Relaxed crystal structures

MgCd2BeTe4 (I-4), relaxed in r2SCAN+rVV10:
{"group": "I-4", "cell": {"a": 6.279, "c": 12.483}, "sites": [["Cd", "2a", 0, 0, 0], ["Cd", "2c", 0, 0.5, 0.25], ["Be", "2b", 0, 0, 0.5], ["Mg", "2d", 0, 0.5, 0.75], ["Te", "8g", 0.2787, 0.2723, 0.1157]]}

CdBeTe2 (Pca21), relaxed in r2SCAN+rVV10:
{"group": "Pca2_1", "cell": {"a": 7.315, "b": 8.653, "c": 14.031}, "sites": [["Be", "4a", 0.8979, 0.8756, 0], ["Cd", "4a", 0.9044, 0.376, 0.0002], ["Be", "4a", 0.2438, 0.3754, 0.2501], ["Cd", "4a", 0.2411, 0.8729, 0.251], ["Te", "4a", 0.8847, 0.851, 0.1754], ["Te", "4a", 0.9251, 0.4005, 0.1997], ["Te", "4a", 0.2416, 0.3504, 0.4239], ["Te", "4a", 0.2804, 0.898, 0.4503]]}

CdBeTe2 (Pmc21), relaxed in r2SCAN+rVV10:
{"group": "Pmc2_1", "cell": {"a": 4.213, "b": 7.512, "c": 7.067}, "sites": [["Be", "2a", 0, 0.3429, 0], ["Cd", "2b", 0.5, 0.8279, 0.0069], ["Te", "2a", 0, 0.3662, 0.3474], ["Te", "2b", 0.5, 0.8105, 0.4033]]}
